Relaxed crystal structures

Ba2CuWO6 (I4/mmm), relaxed in r2SCAN+rVV10:
{"group": "I4/mmm", "cell": {"a": 5.528, "c": 8.703}, "sites": [["Ba", "4d", 0, 0.5, 0.25], ["Cu", "2a", 0, 0, 0], ["W", "2b", 0, 0, 0.5], ["O", "4e", 0, 0, 0.2804], ["O", "8h", 0.2533, 0.2533, 0]]}

Ba2CuSnO5 (P4/mmm), relaxed in r2SCAN+rVV10:
{"group": "P4/mmm", "cell": {"a": 5.71, "c": 4.037}, "sites": [["Ba", "2e", 0, 0.5, 0.5], ["Cu", "1a", 0, 0, 0], ["Sn", "1c", 0.5, 0.5, 0], ["O", "4j", 0.2416, 0.2416, 0], ["O", "1d", 0.5, 0.5, 0.5]]}

BaCuO2 (Cmcm), relaxed in PBE+D3:
{"group": "Cmcm", "cell": {"a": 5.869, "b": 9.244, "c": 4.757}, "sites": [["Cu", "4a", 0, 0, 0], ["Ba", "4c", 0, 0.3483, 0.25], ["O", "8g", 0.2277, 0.0917, 0.25]]}

Li2CuO2 (Immm), relaxed in PBE+D3:
{"group": "Immm", "cell": {"a": 3.627, "b": 2.875, "c": 9.216}, "sites": [["Cu", "2a", 0, 0, 0], ["O", "4j", 0, 0.5, 0.1441], ["Li", "4i", 0, 0, 0.292]]}
